Relaxed surfaces of CrFe3As4 (P-42m)

Miller indices refer to the conventional cell with roughly a = 5.4 Å, c = 5.4 Å. A slab's termination, or an adsorbate's site, needn't be the most stable one. Unless it was free, the lattice is the bulk crystal's, which may come from another functional.

A (001) slab (8 As, 2 Cr and 6 Fe atoms, net moment 11.9 μB), relaxed in r2SCAN:
16
Lattice="5.5241 0 0 0 5.5677 0 0 0 22.6002" pbc="T T F"
As 4.147 1.465 7.148
As 1.377 4.102 7.148
Cr 0 0 8.541
Fe 2.762 0 8.524
Fe 0 2.784 8.539
Fe 2.762 2.784 8.52
As 1.394 1.466 9.919
As 4.131 4.101 9.919
As 4.131 1.466 12.681
As 1.394 4.101 12.681
Cr 0 0 14.06
Fe 2.762 0 14.076
Fe 0 2.784 14.061
Fe 2.762 2.784 14.08
As 1.377 1.465 15.452
As 4.147 4.102 15.452
